Relaxed structures: R3m InSe(0001) on P63/mmc InGaO3(0001)

3 cells of InSe(0001) on 4 of InGaO3(0001), with [1-100] along [11-20]; the film is strained by −4.6% and −4.6% in the plane and +3.0% along its normal. The learned potential PET-MAD placed the film on the substrate, for up to three pairs of terminations. DFT then relaxed up to 6 Å on each side of the interface, with the rest of the substrate held and the rest of the film rigid, and the same atoms of each slab alone.

The interface (12 Ga, 30 In, 36 O and 18 Se atoms), relaxed in r2SCAN+rVV10:
96
Lattice="-6.643 0 0 3.3215 -5.753 0 0 0 60.48" pbc="T T F"
O -2.057 -3.109 7.93
O -3.718 -0.233 7.93
Ga -1.288 -4.582 8.631
Ga -2.949 -1.706 8.631
O -1.617 -4.769 10.412
O -3.278 -1.892 10.412
O 1.619 -4.818 10.495
O -0.042 -1.941 10.495
In 1.618 -2.9 11.45
In -0.043 -0.024 11.45
In 0.03 -5.734 11.607
In -1.631 -2.858 11.607
O -3.312 -3.828 12.537
O -4.972 -0.952 12.537
O -0.011 -3.84 12.614
O -1.672 -0.963 12.614
Ga -3.322 -3.835 14.531
Ga 0 -3.835 14.531
O -1.661 -2.877 14.531
O 1.661 -2.877 14.531
Ga -4.982 -0.959 14.531
Ga -1.661 -0.959 14.531
O -3.322 0 14.531
O 0 0 14.531
O -3.322 -3.835 16.486
O 0 -3.835 16.486
O -4.982 -0.959 16.486
O -1.661 -0.959 16.486
In -1.661 -2.877 17.538
In 1.661 -2.877 17.538
In -3.322 0 17.538
In 0 0 17.538
O -1.661 -4.794 18.589
O 1.661 -4.794 18.589
O -3.322 -1.918 18.589
O 0 -1.918 18.589
Ga -1.661 -4.794 20.545
Ga 1.661 -4.794 20.545
O -1.661 -2.877 20.545
O 1.661 -2.877 20.545
Ga -3.322 -1.918 20.545
Ga 0 -1.918 20.545
O -3.322 0 20.545
O 0 0 20.545
O -1.664 -4.797 22.54
O 1.665 -4.792 22.46
O -3.325 -1.919 22.54
O 0.005 -1.915 22.459
In 1.635 -2.892 23.453
In -0.026 -0.015 23.454
In 0.04 -5.73 23.647
In -1.621 -2.854 23.641
O 0.053 -3.803 24.593
O -1.606 -0.93 24.594
O -3.373 -3.864 24.665
O -5.038 -0.991 24.662
Ga -3.849 -4.136 26.405
Ga -5.541 -1.278 26.392
O -3.116 -5.633 27.086
O -4.779 -2.754 27.086
Se 0.173 -5.639 29.609
Se -3.136 -3.711 29.692
Se 0.159 -1.806 29.682
In -2.024 -5.641 31.019
In 1.268 -3.732 31.016
In -2.054 -1.771 31.04
In -2.035 -5.64 33.797
In 1.281 -3.725 33.796
In -2.042 -1.799 33.807
Se 0.175 -5.639 35.169
Se -3.147 -3.721 35.169
Se 0.175 -1.804 35.169
Se 2.395 -5.636 38.341
Se -0.926 -3.719 38.341
Se -4.248 -1.801 38.341
In 0.18 -5.636 39.711
In -3.141 -3.719 39.711
In 0.18 -1.801 39.711
In 0.175 -5.639 42.484
In -3.146 -3.722 42.484
In 0.175 -1.804 42.484
Se 2.389 -5.639 43.854
Se -0.932 -3.721 43.854
Se -4.254 -1.804 43.854
Se -2.033 -5.636 47.026
Se 1.288 -3.719 47.026
Se -2.033 -1.801 47.026
In 2.395 -5.636 48.395
In -0.927 -3.719 48.395
In -4.248 -1.801 48.395
In 2.39 -5.64 51.168
In -0.931 -3.723 51.168
In -4.253 -1.805 51.168
Se -2.038 -5.641 52.537
Se 1.283 -3.724 52.537
Se -2.038 -1.806 52.537

The strained slab of R3m InSe(0001) alone (18 In and 18 Se atoms), relaxed in r2SCAN+rVV10:
36
Lattice="-6.643 0 0 3.3215 -5.753 0 0 0 36" pbc="T T F"
Se 0.175 -5.642 6.563
Se -3.146 -3.724 6.563
Se 0.176 -1.807 6.562
In -2.039 -5.642 7.933
In 1.283 -3.725 7.933
In -2.039 -1.807 7.933
In -2.036 -5.639 10.703
In 1.286 -3.722 10.703
In -2.036 -1.803 10.703
Se 0.178 -5.639 12.069
Se -3.144 -3.721 12.069
Se 0.178 -1.804 12.069
Se 2.398 -5.636 15.241
Se -0.923 -3.719 15.241
Se -4.245 -1.801 15.241
In 0.183 -5.636 16.611
In -3.138 -3.719 16.611
In 0.183 -1.801 16.611
In 0.178 -5.639 19.384
In -3.143 -3.722 19.384
In 0.178 -1.804 19.384
Se 2.392 -5.639 20.754
Se -0.929 -3.721 20.754
Se -4.251 -1.804 20.754
Se -2.031 -5.636 23.926
Se 1.291 -3.719 23.926
Se -2.031 -1.801 23.926
In 2.397 -5.636 25.296
In -0.924 -3.719 25.296
In -4.246 -1.801 25.296
In 2.393 -5.64 28.068
In -0.928 -3.723 28.068
In -4.25 -1.805 28.068
Se -2.035 -5.641 29.437
Se 1.286 -3.724 29.437
Se -2.035 -1.806 29.437
